Relaxed structures: P-31m Ta2N(10-10) on Pm-3m LaMg(110)

5 cells of Ta2N(10-10) on 6 of LaMg(110), with [1-21-6] along [1-10]; the film is strained by +4.3% and −1.6% in the plane and −1.4% along its normal. The learned potential PET-MAD placed the film on the substrate, for up to three pairs of terminations. DFT then relaxed up to 6 Å on each side of the interface, with the rest of the substrate held and the rest of the film rigid, and the same atoms of each slab alone.

The interface (30 La, 30 Mg, 45 N and 90 Ta atoms), relaxed in r2SCAN+rVV10:
195
Lattice="0 11.2103 0 -11.8903 0 0 0 0 38.4" pbc="T T F"
Mg -9.91 2.794 6.568
Mg -5.946 2.794 6.568
Mg -1.983 2.794 6.568
La -7.928 5.597 6.561
La -3.965 5.597 6.561
La -0.001 5.597 6.561
Mg -9.91 8.399 6.568
Mg -5.946 8.399 6.568
Mg -1.983 8.399 6.568
La -7.928 11.202 6.561
La -3.965 11.202 6.561
La -0.001 11.202 6.561
Mg -9.905 0.003 9.245
Mg -5.942 0.003 9.245
Mg -1.978 0.003 9.245
Mg -9.905 5.608 9.245
Mg -5.942 5.608 9.245
Mg -1.978 5.608 9.245
La -7.928 2.804 9.277
La -3.965 2.804 9.277
La -0.001 2.804 9.277
La -7.928 8.409 9.277
La -3.965 8.409 9.277
La -0.001 8.409 9.277
La -7.927 0 12.06
La -3.963 0 12.06
La 0 0 12.06
Mg -9.909 2.803 12.06
Mg -5.945 2.803 12.06
Mg -1.982 2.803 12.06
La -7.927 5.605 12.06
La -3.963 5.605 12.06
La 0 5.605 12.06
Mg -9.909 8.408 12.06
Mg -5.945 8.408 12.06
Mg -1.982 8.408 12.06
La -8.022 2.654 14.658
La -3.962 2.78 14.731
La -11.793 2.908 14.659
Mg -5.823 0.012 14.752
Mg -2.105 5.545 14.752
La -0.121 8.263 14.814
La -7.802 8.508 14.811
Mg -9.845 5.694 14.898
Mg -9.97 11.073 14.897
Mg -1.783 0.047 15.063
Mg -6.141 5.509 15.064
La -3.963 8.385 15.338
Mg -9.903 8.38 17.227
Mg -1.122 2.355 17.482
Mg -6.799 3.191 17.482
Mg -9.906 2.772 17.689
La -3.871 0.916 17.787
La -4.051 4.631 17.787
La -0.712 5.687 17.754
La -7.21 11.067 17.754
La -8.537 5.885 17.969
La -11.276 10.87 17.968
Mg -5.913 7.907 18.248
Mg -2.011 8.847 18.248
N -5.251 0.47 19.85
N -2.671 5.073 19.85
N -9.906 2.772 19.917
N -7.469 7.224 19.878
Ta -11.207 7.787 19.913
Ta -8.604 8.968 19.914
N -0.452 9.53 19.878
Ta -8.864 1.018 20.017
Ta -10.948 4.526 20.018
Ta -3.738 6.835 19.996
Ta -4.184 9.919 19.995
Ta -1.591 0.051 20.055
Ta -6.226 2.279 20.051
Ta -1.696 3.265 20.051
Ta -6.33 5.493 20.056
N -11.057 6.186 21.342
N -8.754 10.569 21.341
Ta -3.805 1.304 21.367
N -1.609 1.66 21.394
Ta -11.307 1.943 21.353
Ta -8.505 3.602 21.352
N -6.312 3.884 21.394
Ta -4.115 4.239 21.366
Ta -1.342 5.84 21.362
Ta -8.91 6.49 21.361
Ta -6.136 8.044 21.361
N -3.961 8.377 21.404
Ta -1.786 8.711 21.361
Ta -10.901 10.264 21.36
Ta -6.579 10.915 21.363
Ta -1.403 0.187 22.919
N -5.17 0.516 22.894
Ta -8.915 0.871 22.897
Ta -6.15 2.412 22.917
N -9.906 2.772 22.879
Ta -1.771 3.132 22.918
Ta -10.897 4.673 22.895
N -2.751 5.027 22.895
Ta -6.519 5.356 22.921
Ta -3.78 6.899 22.911
N -7.523 7.248 22.89
Ta -11.272 7.623 22.901
Ta -8.54 9.132 22.898
N -0.399 9.506 22.89
Ta -4.141 9.855 22.912
Ta -3.777 1.29 24.393
N -7.531 1.643 24.406
Ta -11.279 2.017 24.393
Ta -8.532 3.526 24.391
N -0.389 3.901 24.406
Ta -4.144 4.253 24.395
Ta -1.383 5.783 24.389
N -5.149 6.135 24.418
Ta -8.907 6.492 24.392
Ta -6.151 8.017 24.391
N -9.905 8.377 24.413
Ta -1.771 8.736 24.391
Ta -10.903 10.263 24.39
N -2.772 10.618 24.418
Ta -6.537 10.971 24.39
Ta -1.375 0.186 25.908
N -11.091 0.529 25.906
Ta -8.924 0.873 25.911
Ta -6.131 2.428 25.908
N -3.957 2.772 25.906
Ta -1.79 3.115 25.911
Ta -10.887 4.67 25.908
N -8.713 5.014 25.906
Ta -6.546 5.358 25.911
Ta -3.753 6.912 25.908
N -1.579 7.256 25.906
Ta -11.302 7.599 25.911
Ta -8.509 9.154 25.908
N -6.335 9.498 25.906
Ta -4.168 9.842 25.911
Ta -3.778 1.286 27.406
N -7.528 1.65 27.407
Ta -11.277 2.014 27.404
Ta -8.534 3.528 27.406
N -0.393 3.892 27.407
Ta -4.142 4.256 27.404
Ta -1.4 5.77 27.406
N -5.15 6.134 27.407
Ta -8.898 6.498 27.404
Ta -6.156 8.012 27.406
N -9.906 8.377 27.407
Ta -1.764 8.74 27.404
Ta -10.912 10.254 27.406
N -2.772 10.619 27.407
Ta -6.52 10.982 27.404
Ta -1.4 0.171 28.92
N -5.147 0.528 28.915
Ta -8.899 0.885 28.916
Ta -6.156 2.413 28.92
N -9.903 2.77 28.915
Ta -1.765 3.127 28.916
Ta -10.912 4.655 28.92
N -2.769 5.013 28.915
Ta -6.521 5.369 28.916
Ta -3.778 6.897 28.92
N -7.525 7.255 28.915
Ta -11.277 7.611 28.916
Ta -8.534 9.139 28.92
N -0.391 9.497 28.915
Ta -4.143 9.853 28.916
Ta -3.719 1.306 30.433
Ta -11.327 1.986 30.43
Ta -8.475 3.548 30.433
Ta -4.192 4.228 30.43
Ta -1.341 5.79 30.433
Ta -8.948 6.47 30.43
Ta -6.097 8.032 30.433
Ta -1.814 8.712 30.43
Ta -10.853 10.274 30.433
Ta -6.571 10.954 30.43
N -1.575 1.651 30.485
N -6.331 3.893 30.485
N -11.088 6.135 30.485
N -3.953 8.377 30.485
N -8.709 10.619 30.485
Ta -8.836 1.099 31.778
Ta -6.208 2.207 31.787
Ta -1.702 3.341 31.778
Ta -10.964 4.449 31.787
Ta -6.458 5.583 31.778
Ta -3.83 6.691 31.787
Ta -11.214 7.825 31.778
Ta -8.586 8.934 31.787
Ta -4.08 10.067 31.778
Ta -1.452 11.176 31.787
N -5.152 0.526 31.894
N -9.908 2.768 31.894
N -2.774 5.01 31.894
N -7.53 7.252 31.894
N -0.396 9.494 31.894

The strained slab of P-31m Ta2N(10-10) alone (45 N and 90 Ta atoms), relaxed in r2SCAN+rVV10:
135
Lattice="0 11.2103 0 -11.8903 0 0 0 0 25.6" pbc="T T F"
N -5.149 0.53 6.836
N -9.905 2.772 6.836
N -2.771 5.014 6.836
N -7.527 7.256 6.836
N -0.392 9.498 6.836
Ta -8.892 1.077 6.94
Ta -6.16 2.225 6.94
Ta -1.757 3.319 6.94
Ta -10.916 4.467 6.94
Ta -6.513 5.561 6.94
Ta -3.782 6.709 6.939
Ta -11.269 7.804 6.94
Ta -8.538 8.951 6.939
Ta -4.135 10.045 6.94
Ta -1.404 11.193 6.94
N -1.58 1.651 8.21
N -6.337 3.893 8.21
N -11.093 6.136 8.21
N -3.958 8.377 8.21
N -8.715 10.619 8.21
Ta -3.741 1.311 8.257
Ta -11.311 1.989 8.259
Ta -8.497 3.553 8.257
Ta -4.177 4.231 8.259
Ta -1.363 5.795 8.257
Ta -8.933 6.473 8.259
Ta -6.119 8.037 8.257
Ta -1.799 8.715 8.258
Ta -10.875 10.279 8.258
Ta -6.555 10.957 8.259
Ta -1.403 0.172 9.779
N -5.148 0.529 9.801
Ta -8.893 0.887 9.78
Ta -6.159 2.414 9.779
N -9.904 2.771 9.801
Ta -1.758 3.129 9.78
Ta -10.915 4.656 9.778
N -2.77 5.013 9.801
Ta -6.514 5.371 9.78
Ta -3.781 6.898 9.779
N -7.526 7.255 9.801
Ta -11.271 7.613 9.781
Ta -8.537 9.14 9.779
N -0.392 9.497 9.801
Ta -4.136 9.855 9.78
Ta -3.771 1.289 11.285
N -7.526 1.651 11.306
Ta -11.281 2.013 11.285
Ta -8.527 3.531 11.285
N -0.392 3.893 11.306
Ta -4.147 4.255 11.285
Ta -1.392 5.774 11.285
N -5.148 6.135 11.306
Ta -8.903 6.497 11.285
Ta -6.149 8.015 11.285
N -9.904 8.377 11.306
Ta -1.769 8.739 11.285
Ta -10.905 10.258 11.285
N -2.77 10.619 11.306
Ta -6.525 10.981 11.285
Ta -1.374 0.186 12.8
N -11.09 0.53 12.798
Ta -8.923 0.874 12.803
Ta -6.13 2.428 12.8
N -3.956 2.772 12.798
Ta -1.789 3.116 12.803
Ta -10.886 4.67 12.8
N -8.712 5.014 12.798
Ta -6.545 5.358 12.803
Ta -3.752 6.912 12.8
N -1.578 7.256 12.798
Ta -11.301 7.6 12.803
Ta -8.508 9.155 12.8
N -6.334 9.498 12.798
Ta -4.167 9.842 12.803
Ta -3.777 1.287 14.299
N -7.527 1.651 14.299
Ta -11.275 2.015 14.297
Ta -8.533 3.529 14.299
N -0.392 3.893 14.299
Ta -4.141 4.257 14.297
Ta -1.399 5.771 14.299
N -5.149 6.135 14.299
Ta -8.897 6.499 14.297
Ta -6.155 8.013 14.299
N -9.905 8.377 14.299
Ta -1.763 8.741 14.297
Ta -10.911 10.255 14.299
N -2.771 10.619 14.299
Ta -6.519 10.983 14.297
Ta -1.399 0.172 15.813
N -5.146 0.529 15.807
Ta -8.898 0.885 15.809
Ta -6.155 2.414 15.813
N -9.902 2.771 15.807
Ta -1.764 3.127 15.809
Ta -10.911 4.656 15.813
N -2.768 5.013 15.807
Ta -6.52 5.369 15.809
Ta -3.777 6.898 15.813
N -7.524 7.255 15.807
Ta -11.276 7.611 15.809
Ta -8.533 9.14 15.813
N -0.39 9.497 15.807
Ta -4.142 9.854 15.809
Ta -3.718 1.306 17.325
Ta -11.325 1.987 17.322
Ta -8.474 3.549 17.325
Ta -4.191 4.229 17.322
Ta -1.34 5.791 17.325
Ta -8.947 6.471 17.322
Ta -6.096 8.033 17.325
Ta -1.813 8.713 17.322
Ta -10.852 10.275 17.325
Ta -6.569 10.955 17.322
N -1.574 1.652 17.378
N -6.33 3.894 17.378
N -11.086 6.136 17.378
N -3.952 8.378 17.378
N -8.708 10.62 17.378
Ta -8.835 1.099 18.671
Ta -6.207 2.208 18.68
Ta -1.701 3.342 18.671
Ta -10.963 4.45 18.68
Ta -6.457 5.584 18.671
Ta -3.829 6.692 18.68
Ta -11.213 7.826 18.671
Ta -8.585 8.934 18.68
Ta -4.079 10.068 18.671
Ta -1.451 11.176 18.68
N -5.151 0.527 18.787
N -9.907 2.769 18.787
N -2.773 5.011 18.787
N -7.529 7.253 18.787
N -0.395 9.495 18.787
